Relaxed structures from a DFT study of CH adsorbed on Ir(111) precovered with 16.5 Si per nm²

They can include metastable forms and reference structures, such as a clean host or a free molecule. Learned potentials proposed many of the starting structures, and made any amorphous part.

A slab (CHIr96Si17), relaxed in rev-vdW-DF2 with the first 64 atoms held:
115
Lattice="10.9144 0 0 -5.4572 9.4522 0 0 0 27.5" pbc="T T F"
Ir 1.364 0.788 6
Ir 4.093 0.788 6
Ir 6.822 0.788 6
Ir 9.55 0.788 6
Ir 0 3.151 6
Ir 2.729 3.151 6
Ir 5.457 3.151 6
Ir 8.186 3.151 6
Ir -1.364 5.514 6
Ir 1.364 5.514 6
Ir 4.093 5.514 6
Ir 6.822 5.514 6
Ir -2.729 7.877 6
Ir 0 7.877 6
Ir 2.729 7.877 6
Ir 5.457 7.877 6
Ir 0 0 8.228
Ir 2.729 0 8.228
Ir 5.457 0 8.228
Ir 8.186 0 8.228
Ir -1.364 2.363 8.228
Ir 1.364 2.363 8.228
Ir 4.093 2.363 8.228
Ir 6.822 2.363 8.228
Ir -2.729 4.726 8.228
Ir 0 4.726 8.228
Ir 2.729 4.726 8.228
Ir 5.457 4.726 8.228
Ir -4.093 7.089 8.228
Ir -1.364 7.089 8.228
Ir 1.364 7.089 8.228
Ir 4.093 7.089 8.228
Ir 0 1.575 10.456
Ir 2.729 1.575 10.456
Ir 5.457 1.575 10.456
Ir 8.186 1.575 10.456
Ir -1.364 3.938 10.456
Ir 1.364 3.938 10.456
Ir 4.093 3.938 10.456
Ir 6.822 3.938 10.456
Ir -2.729 6.301 10.456
Ir 0 6.301 10.456
Ir 2.729 6.301 10.456
Ir 5.457 6.301 10.456
Ir -4.093 8.665 10.456
Ir -1.364 8.665 10.456
Ir 1.364 8.665 10.456
Ir 4.093 8.665 10.456
Ir 1.364 0.788 12.684
Ir 4.093 0.788 12.684
Ir 6.822 0.788 12.684
Ir 9.55 0.788 12.684
Ir 0 3.151 12.684
Ir 2.729 3.151 12.684
Ir 5.457 3.151 12.684
Ir 8.186 3.151 12.684
Ir -1.364 5.514 12.684
Ir 1.364 5.514 12.684
Ir 4.093 5.514 12.684
Ir 6.822 5.514 12.684
Ir -2.729 7.877 12.684
Ir 0 7.877 12.684
Ir 2.729 7.877 12.684
Ir 5.457 7.877 12.684
Ir 0.002 0.006 14.909
Ir 5.462 0.002 14.907
Ir 1.355 2.364 14.878
Ir 4.1 2.365 14.914
Ir 6.82 2.36 14.924
Ir 9.528 2.37 14.912
Ir -0.018 4.713 14.874
Ir 2.736 4.721 14.914
Ir 5.466 4.704 14.917
Ir 8.171 4.715 14.926
Ir -4.09 7.085 14.91
Ir -1.357 7.089 14.873
Ir 1.374 7.092 14.914
Ir 4.098 7.08 14.894
Ir -2.734 9.45 14.88
Ir 2.724 9.45 14.905
Ir 2.75 1.58 17.141
Ir 1.369 3.944 17.115
Ir -2.694 6.329 17.107
Ir 0.027 6.282 17.112
Ir 4.1 8.62 17.134
Ir -1.32 8.669 17.125
Ir 0.001 1.599 17.169
Ir 5.476 1.567 17.222
Ir 8.216 1.563 17.197
Ir -1.333 3.948 17.165
Ir 2.752 6.292 17.153
Ir 5.444 6.261 17.162
Ir 4.096 3.948 17.256
Ir 1.41 8.64 17.305
Ir -4.06 8.686 17.307
Ir 6.88 3.954 17.416
Si 5.478 7.83 19.026
Si 3.922 0.732 19.149
Si 2.481 3.086 19.098
Si 0.807 5.169 19.136
Si -0.256 7.605 19.098
Si 1.26 0.899 19.175
Si 9.685 1.176 19.213
Si 7.721 5.375 19.208
Si -2.719 7.867 19.187
Si 7.408 2.481 19.295
Si 2.956 8.597 19.302
Si 6.305 0.367 19.37
Si 5.015 3.007 19.354
Si 4.954 5.356 19.381
Si -1.245 4.177 19.604
Si 2.805 6.279 19.652
C 9.039 2.567 20.318
Si 6.533 6.691 20.91
H 8.995 2.43 21.406

A slab (CHIr96Si17), relaxed in rev-vdW-DF2 with the first 64 atoms held:
115
Lattice="10.9144 0 0 -5.4572 9.4522 0 0 0 27.5" pbc="T T F"
Ir 1.364 0.788 6
Ir 4.093 0.788 6
Ir 6.822 0.788 6
Ir 9.55 0.788 6
Ir 0 3.151 6
Ir 2.729 3.151 6
Ir 5.457 3.151 6
Ir 8.186 3.151 6
Ir -1.364 5.514 6
Ir 1.364 5.514 6
Ir 4.093 5.514 6
Ir 6.822 5.514 6
Ir -2.729 7.877 6
Ir 0 7.877 6
Ir 2.729 7.877 6
Ir 5.457 7.877 6
Ir 0 0 8.228
Ir 2.729 0 8.228
Ir 5.457 0 8.228
Ir 8.186 0 8.228
Ir -1.364 2.363 8.228
Ir 1.364 2.363 8.228
Ir 4.093 2.363 8.228
Ir 6.822 2.363 8.228
Ir -2.729 4.726 8.228
Ir 0 4.726 8.228
Ir 2.729 4.726 8.228
Ir 5.457 4.726 8.228
Ir -4.093 7.089 8.228
Ir -1.364 7.089 8.228
Ir 1.364 7.089 8.228
Ir 4.093 7.089 8.228
Ir 0 1.575 10.456
Ir 2.729 1.575 10.456
Ir 5.457 1.575 10.456
Ir 8.186 1.575 10.456
Ir -1.364 3.938 10.456
Ir 1.364 3.938 10.456
Ir 4.093 3.938 10.456
Ir 6.822 3.938 10.456
Ir -2.729 6.301 10.456
Ir 0 6.301 10.456
Ir 2.729 6.301 10.456
Ir 5.457 6.301 10.456
Ir -4.093 8.665 10.456
Ir -1.364 8.665 10.456
Ir 1.364 8.665 10.456
Ir 4.093 8.665 10.456
Ir 1.364 0.788 12.684
Ir 4.093 0.788 12.684
Ir 6.822 0.788 12.684
Ir 9.55 0.788 12.684
Ir 0 3.151 12.684
Ir 2.729 3.151 12.684
Ir 5.457 3.151 12.684
Ir 8.186 3.151 12.684
Ir -1.364 5.514 12.684
Ir 1.364 5.514 12.684
Ir 4.093 5.514 12.684
Ir 6.822 5.514 12.684
Ir -2.729 7.877 12.684
Ir 0 7.877 12.684
Ir 2.729 7.877 12.684
Ir 5.457 7.877 12.684
Ir 0 0.004 14.917
Ir 8.186 0.008 14.896
Ir -1.36 2.36 14.92
Ir 1.35 2.359 14.893
Ir 4.095 2.378 14.906
Ir 6.831 2.357 14.902
Ir -2.723 4.722 14.919
Ir -0.01 4.715 14.889
Ir 2.731 4.726 14.944
Ir 5.457 4.722 14.915
Ir -4.083 7.092 14.906
Ir -1.374 7.082 14.882
Ir 1.382 7.077 14.91
Ir 4.093 7.087 14.917
Ir -2.74 9.443 14.878
Ir -0.001 9.448 14.871
Ir 2.738 1.596 17.085
Ir 5.462 1.577 17.12
Ir 0.038 6.283 17.097
Ir 5.455 6.288 17.092
Ir 1.379 8.65 17.125
Ir -1.349 8.662 17.091
Ir -0.018 1.574 17.183
Ir 8.219 1.582 17.177
Ir -1.365 3.91 17.182
Ir 1.377 3.935 17.18
Ir 6.801 3.938 17.185
Ir 4.091 8.636 17.185
Ir 4.105 3.91 17.339
Ir -2.707 6.282 17.273
Ir 2.724 6.306 17.34
Ir -4.094 8.672 17.282
Si 5.501 0.018 19.033
Si 3.022 0.297 19.078
Si 6.143 2.632 19.146
Si 2.086 2.704 19.128
Si 0.665 5.158 19.134
Si 4.362 5.654 19.148
Si -0.954 7.18 19.081
Si 7.436 5.023 19.216
Si 5.34 8.633 19.224
Si 2.636 8.703 19.15
Si -3.308 7.532 19.278
Si 0.126 1.496 19.604
Si 8.136 1.528 19.612
Si -1.358 4.065 19.605
Si 4.129 3.504 19.97
Si 2.384 6.525 19.977
C -1.318 2.376 20.452
Si 5.962 6.598 20.76
H -1.317 2.376 21.553

A slab (CHIr96Si17), relaxed in rev-vdW-DF2 with the first 64 atoms held:
115
Lattice="10.9144 0 0 -5.4572 9.4522 0 0 0 27.5" pbc="T T F"
Ir 1.364 0.788 6
Ir 4.093 0.788 6
Ir 6.822 0.788 6
Ir 9.55 0.788 6
Ir 0 3.151 6
Ir 2.729 3.151 6
Ir 5.457 3.151 6
Ir 8.186 3.151 6
Ir -1.364 5.514 6
Ir 1.364 5.514 6
Ir 4.093 5.514 6
Ir 6.822 5.514 6
Ir -2.729 7.877 6
Ir 0 7.877 6
Ir 2.729 7.877 6
Ir 5.457 7.877 6
Ir 0 0 8.228
Ir 2.729 0 8.228
Ir 5.457 0 8.228
Ir 8.186 0 8.228
Ir -1.364 2.363 8.228
Ir 1.364 2.363 8.228
Ir 4.093 2.363 8.228
Ir 6.822 2.363 8.228
Ir -2.729 4.726 8.228
Ir 0 4.726 8.228
Ir 2.729 4.726 8.228
Ir 5.457 4.726 8.228
Ir -4.093 7.089 8.228
Ir -1.364 7.089 8.228
Ir 1.364 7.089 8.228
Ir 4.093 7.089 8.228
Ir 0 1.575 10.456
Ir 2.729 1.575 10.456
Ir 5.457 1.575 10.456
Ir 8.186 1.575 10.456
Ir -1.364 3.938 10.456
Ir 1.364 3.938 10.456
Ir 4.093 3.938 10.456
Ir 6.822 3.938 10.456
Ir -2.729 6.301 10.456
Ir 0 6.301 10.456
Ir 2.729 6.301 10.456
Ir 5.457 6.301 10.456
Ir -4.093 8.665 10.456
Ir -1.364 8.665 10.456
Ir 1.364 8.665 10.456
Ir 4.093 8.665 10.456
Ir 1.364 0.788 12.684
Ir 4.093 0.788 12.684
Ir 6.822 0.788 12.684
Ir 9.55 0.788 12.684
Ir 0 3.151 12.684
Ir 2.729 3.151 12.684
Ir 5.457 3.151 12.684
Ir 8.186 3.151 12.684
Ir -1.364 5.514 12.684
Ir 1.364 5.514 12.684
Ir 4.093 5.514 12.684
Ir 6.822 5.514 12.684
Ir -2.729 7.877 12.684
Ir 0 7.877 12.684
Ir 2.729 7.877 12.684
Ir 5.457 7.877 12.684
Ir 0.015 0.006 14.923
Ir 8.191 0.007 14.889
Ir 1.357 2.346 14.9
Ir -1.347 2.357 14.918
Ir 4.095 2.358 14.895
Ir 6.817 2.358 14.886
Ir -2.719 4.723 14.897
Ir 0.001 4.71 14.896
Ir 2.736 4.732 14.908
Ir 5.469 4.722 14.883
Ir -4.072 7.089 14.925
Ir -1.373 7.081 14.891
Ir 1.373 7.079 14.907
Ir 4.091 7.088 14.902
Ir -2.738 9.437 14.913
Ir -0.002 9.449 14.9
Ir 2.74 1.587 17.102
Ir 8.195 1.576 17.12
Ir 1.388 3.949 17.141
Ir 6.823 3.95 17.122
Ir 5.449 6.303 17.108
Ir 1.405 8.65 17.137
Ir 4.113 8.656 17.131
Ir -1.348 3.922 17.154
Ir 4.101 3.964 17.15
Ir -2.698 6.276 17.215
Ir 0.011 6.282 17.155
Ir -1.315 8.655 17.178
Ir 5.444 1.587 17.266
Ir 2.739 6.31 17.303
Ir -0.006 1.59 17.422
Ir -4.051 8.665 17.448
Si 6.793 2.38 19.083
Si 0.984 5.372 19.105
Si 5.288 7.723 19.121
Si 5.732 0.03 19.174
Si 3.076 0.251 19.164
Si 3.866 2.618 19.164
Si 1.392 2.779 19.234
Si 7.612 4.838 19.173
Si 4.704 5.216 19.152
Si -0.729 7.298 19.221
Si 2.731 8.634 19.15
Si 9.192 1.325 19.322
Si -3.08 7.317 19.365
Si 0.64 0.504 19.577
Si -1.339 3.615 19.561
Si 2.835 6.439 19.968
C 0.329 4.027 20.26
Si 6.298 6.122 20.863
H 0.47 4.112 21.345

A slab (CHIr96Si17), relaxed in rev-vdW-DF2 with the first 64 atoms held:
115
Lattice="10.9144 0 0 -5.4572 9.4522 0 0 0 27.5" pbc="T T F"
Ir 1.364 0.788 6
Ir 4.093 0.788 6
Ir 6.822 0.788 6
Ir 9.55 0.788 6
Ir 0 3.151 6
Ir 2.729 3.151 6
Ir 5.457 3.151 6
Ir 8.186 3.151 6
Ir -1.364 5.514 6
Ir 1.364 5.514 6
Ir 4.093 5.514 6
Ir 6.822 5.514 6
Ir -2.729 7.877 6
Ir 0 7.877 6
Ir 2.729 7.877 6
Ir 5.457 7.877 6
Ir 0 0 8.228
Ir 2.729 0 8.228
Ir 5.457 0 8.228
Ir 8.186 0 8.228
Ir -1.364 2.363 8.228
Ir 1.364 2.363 8.228
Ir 4.093 2.363 8.228
Ir 6.822 2.363 8.228
Ir -2.729 4.726 8.228
Ir 0 4.726 8.228
Ir 2.729 4.726 8.228
Ir 5.457 4.726 8.228
Ir -4.093 7.089 8.228
Ir -1.364 7.089 8.228
Ir 1.364 7.089 8.228
Ir 4.093 7.089 8.228
Ir 0 1.575 10.456
Ir 2.729 1.575 10.456
Ir 5.457 1.575 10.456
Ir 8.186 1.575 10.456
Ir -1.364 3.938 10.456
Ir 1.364 3.938 10.456
Ir 4.093 3.938 10.456
Ir 6.822 3.938 10.456
Ir -2.729 6.301 10.456
Ir 0 6.301 10.456
Ir 2.729 6.301 10.456
Ir 5.457 6.301 10.456
Ir -4.093 8.665 10.456
Ir -1.364 8.665 10.456
Ir 1.364 8.665 10.456
Ir 4.093 8.665 10.456
Ir 1.364 0.788 12.684
Ir 4.093 0.788 12.684
Ir 6.822 0.788 12.684
Ir 9.55 0.788 12.684
Ir 0 3.151 12.684
Ir 2.729 3.151 12.684
Ir 5.457 3.151 12.684
Ir 8.186 3.151 12.684
Ir -1.364 5.514 12.684
Ir 1.364 5.514 12.684
Ir 4.093 5.514 12.684
Ir 6.822 5.514 12.684
Ir -2.729 7.877 12.684
Ir 0 7.877 12.684
Ir 2.729 7.877 12.684
Ir 5.457 7.877 12.684
Ir 5.467 0.004 14.902
Ir -1.362 2.376 14.896
Ir 1.365 2.372 14.884
Ir 4.096 2.383 14.895
Ir 6.827 2.37 14.88
Ir -0.016 4.72 14.89
Ir 2.739 4.73 14.931
Ir 5.456 4.716 14.915
Ir 8.187 4.713 14.908
Ir -1.369 7.084 14.869
Ir 1.372 7.093 14.916
Ir 4.096 7.093 14.914
Ir 6.817 7.086 14.919
Ir -5.453 9.448 14.93
Ir -2.739 9.448 14.894
Ir 2.738 9.45 14.922
Ir 0.033 1.571 17.137
Ir 2.749 1.595 17.141
Ir 5.455 1.572 17.134
Ir 8.197 1.573 17.138
Ir 1.372 3.972 17.138
Ir -2.708 6.291 17.128
Ir 0.012 6.306 17.136
Ir -1.33 8.671 17.084
Ir -1.332 3.948 17.235
Ir 6.816 3.934 17.16
Ir 5.43 6.288 17.16
Ir 2.732 6.355 17.17
Ir 1.391 8.678 17.211
Ir 4.064 8.677 17.242
Ir -4.034 8.658 17.392
Ir 4.125 3.951 17.458
Si 4.135 0.729 19.04
Si 1.325 0.922 19.138
Si 9.611 1.87 19.08
Si 6.815 2.045 19.084
Si 2.43 3.113 19.106
Si 7.754 4.928 19.094
Si -0.52 7.577 19.11
Si 5.629 7.675 19.135
Si 0.751 5.178 19.151
Si -2.841 7.467 19.243
Si 4.743 5.405 19.4
Si 2.661 6.483 19.599
Si 1.158 9.113 19.593
Si 3.984 9.097 19.7
Si 4.75 3.086 19.783
Si -1.167 4.025 19.873
C 2.54 8.176 20.475
Si 6.64 6.227 20.878
H 2.516 8.15 21.575

A slab (CHIr96Si17), relaxed in rev-vdW-DF2 with the first 64 atoms held:
115
Lattice="10.9144 0 0 -5.4572 9.4522 0 0 0 27.5" pbc="T T F"
Ir 1.364 0.788 6
Ir 4.093 0.788 6
Ir 6.822 0.788 6
Ir 9.55 0.788 6
Ir 0 3.151 6
Ir 2.729 3.151 6
Ir 5.457 3.151 6
Ir 8.186 3.151 6
Ir -1.364 5.514 6
Ir 1.364 5.514 6
Ir 4.093 5.514 6
Ir 6.822 5.514 6
Ir -2.729 7.877 6
Ir 0 7.877 6
Ir 2.729 7.877 6
Ir 5.457 7.877 6
Ir 0 0 8.228
Ir 2.729 0 8.228
Ir 5.457 0 8.228
Ir 8.186 0 8.228
Ir -1.364 2.363 8.228
Ir 1.364 2.363 8.228
Ir 4.093 2.363 8.228
Ir 6.822 2.363 8.228
Ir -2.729 4.726 8.228
Ir 0 4.726 8.228
Ir 2.729 4.726 8.228
Ir 5.457 4.726 8.228
Ir -4.093 7.089 8.228
Ir -1.364 7.089 8.228
Ir 1.364 7.089 8.228
Ir 4.093 7.089 8.228
Ir 0 1.575 10.456
Ir 2.729 1.575 10.456
Ir 5.457 1.575 10.456
Ir 8.186 1.575 10.456
Ir -1.364 3.938 10.456
Ir 1.364 3.938 10.456
Ir 4.093 3.938 10.456
Ir 6.822 3.938 10.456
Ir -2.729 6.301 10.456
Ir 0 6.301 10.456
Ir 2.729 6.301 10.456
Ir 5.457 6.301 10.456
Ir -4.093 8.665 10.456
Ir -1.364 8.665 10.456
Ir 1.364 8.665 10.456
Ir 4.093 8.665 10.456
Ir 1.364 0.788 12.684
Ir 4.093 0.788 12.684
Ir 6.822 0.788 12.684
Ir 9.55 0.788 12.684
Ir 0 3.151 12.684
Ir 2.729 3.151 12.684
Ir 5.457 3.151 12.684
Ir 8.186 3.151 12.684
Ir -1.364 5.514 12.684
Ir 1.364 5.514 12.684
Ir 4.093 5.514 12.684
Ir 6.822 5.514 12.684
Ir -2.729 7.877 12.684
Ir 0 7.877 12.684
Ir 2.729 7.877 12.684
Ir 5.457 7.877 12.684
Ir 5.464 0.005 14.912
Ir 8.174 0.008 14.926
Ir 1.364 2.368 14.866
Ir 4.097 2.364 14.909
Ir 6.813 2.358 14.922
Ir 9.53 2.361 14.913
Ir -0.022 4.72 14.876
Ir 2.733 4.727 14.908
Ir 5.455 4.712 14.898
Ir 8.183 4.716 14.924
Ir -4.083 7.082 14.922
Ir -1.37 7.079 14.884
Ir 1.368 7.096 14.926
Ir 4.095 7.088 14.896
Ir -5.456 9.449 14.897
Ir -2.732 9.446 14.878
Ir 0.027 1.57 17.092
Ir 2.75 1.579 17.127
Ir 1.364 3.953 17.106
Ir 0.022 6.288 17.131
Ir 2.738 6.305 17.149
Ir 4.088 8.649 17.15
Ir -1.321 8.668 17.1
Ir -1.325 3.924 17.166
Ir 6.831 3.958 17.189
Ir -2.667 6.29 17.246
Ir 5.432 6.28 17.154
Ir 5.474 1.566 17.252
Ir 8.236 1.597 17.295
Ir 4.09 3.947 17.28
Ir 1.407 8.644 17.322
Ir -4.043 8.663 17.313
Si 5.415 7.865 18.997
Si 3.911 0.653 19.127
Si 2.371 3.082 19.097
Si -0.311 7.633 19.114
Si 1.325 0.852 19.153
Si 7.172 2.677 19.223
Si 0.702 5.13 19.152
Si 7.312 5.301 19.189
Si -2.774 7.742 19.244
Si 9.831 1.352 19.25
Si 4.762 5.356 19.305
Si 2.984 8.736 19.345
Si 6.336 0.402 19.413
Si 4.787 2.958 19.435
Si -1.107 3.688 19.59
Si 2.674 6.377 19.64
C 8.101 3.992 20.29
Si 6.408 6.871 20.916
H 7.945 4.001 21.377

A slab (Ir96Si17), relaxed in rev-vdW-DF2 with the first 64 atoms held:
113
Lattice="10.9144 0 0 -5.4572 9.4522 0 0 0 27.5" pbc="T T F"
Ir 1.364 0.788 6
Ir 4.093 0.788 6
Ir 6.822 0.788 6
Ir 9.55 0.788 6
Ir 0 3.151 6
Ir 2.729 3.151 6
Ir 5.457 3.151 6
Ir 8.186 3.151 6
Ir -1.364 5.514 6
Ir 1.364 5.514 6
Ir 4.093 5.514 6
Ir 6.822 5.514 6
Ir -2.729 7.877 6
Ir 0 7.877 6
Ir 2.729 7.877 6
Ir 5.457 7.877 6
Ir 0 0 8.228
Ir 2.729 0 8.228
Ir 5.457 0 8.228
Ir 8.186 0 8.228
Ir -1.364 2.363 8.228
Ir 1.364 2.363 8.228
Ir 4.093 2.363 8.228
Ir 6.822 2.363 8.228
Ir -2.729 4.726 8.228
Ir 0 4.726 8.228
Ir 2.729 4.726 8.228
Ir 5.457 4.726 8.228
Ir -4.093 7.089 8.228
Ir -1.364 7.089 8.228
Ir 1.364 7.089 8.228
Ir 4.093 7.089 8.228
Ir 0 1.575 10.456
Ir 2.729 1.575 10.456
Ir 5.457 1.575 10.456
Ir 8.186 1.575 10.456
Ir -1.364 3.938 10.456
Ir 1.364 3.938 10.456
Ir 4.093 3.938 10.456
Ir 6.822 3.938 10.456
Ir -2.729 6.301 10.456
Ir 0 6.301 10.456
Ir 2.729 6.301 10.456
Ir 5.457 6.301 10.456
Ir -4.093 8.665 10.456
Ir -1.364 8.665 10.456
Ir 1.364 8.665 10.456
Ir 4.093 8.665 10.456
Ir 1.364 0.788 12.684
Ir 4.093 0.788 12.684
Ir 6.822 0.788 12.684
Ir 9.55 0.788 12.684
Ir 0 3.151 12.684
Ir 2.729 3.151 12.684
Ir 5.457 3.151 12.684
Ir 8.186 3.151 12.684
Ir -1.364 5.514 12.684
Ir 1.364 5.514 12.684
Ir 4.093 5.514 12.684
Ir 6.822 5.514 12.684
Ir -2.729 7.877 12.684
Ir 0 7.877 12.684
Ir 2.729 7.877 12.684
Ir 5.457 7.877 12.684
Ir 0.006 0.008 14.925
Ir 8.19 0.009 14.897
Ir -1.359 2.361 14.906
Ir 1.356 2.361 14.894
Ir 4.101 2.379 14.901
Ir 6.837 2.355 14.895
Ir -2.724 4.724 14.9
Ir -0.01 4.716 14.902
Ir 5.449 4.727 14.914
Ir -4.088 7.097 14.914
Ir -1.374 7.082 14.88
Ir 1.385 7.075 14.911
Ir 4.094 7.091 14.925
Ir -2.738 9.44 14.876
Ir 0.004 9.445 14.867
Ir 2.735 4.728 14.955
Ir 2.76 1.584 17.07
Ir 5.465 1.563 17.106
Ir 6.793 3.918 17.128
Ir 0.039 6.289 17.121
Ir 5.455 6.284 17.091
Ir 1.38 8.648 17.107
Ir -1.347 8.66 17.101
Ir 0.005 1.582 17.155
Ir 8.227 1.572 17.215
Ir -1.344 3.898 17.212
Ir 1.388 3.942 17.185
Ir -2.706 6.295 17.227
Ir 4.098 8.658 17.195
Ir -4.089 8.664 17.342
Ir 4.124 3.913 17.379
Ir 2.741 6.32 17.419
Si 5.514 0.032 19.043
Si 7.934 4.716 19.024
Si 2.909 0.193 19.075
Si 6.162 2.628 19.121
Si 2.373 2.805 19.076
Si 0.721 5.207 19.147
Si -1.026 7.224 19.101
Si 2.63 8.816 19.143
Si 4.47 5.737 19.217
Si -3.462 7.282 19.32
Si 5.305 8.829 19.262
Si 0.35 1.644 19.578
Si -1.012 3.57 19.628
Si 8.232 1.661 19.677
Si 2.439 6.604 19.972
Si 4.29 3.611 20.117
Si 5.665 7.059 20.879
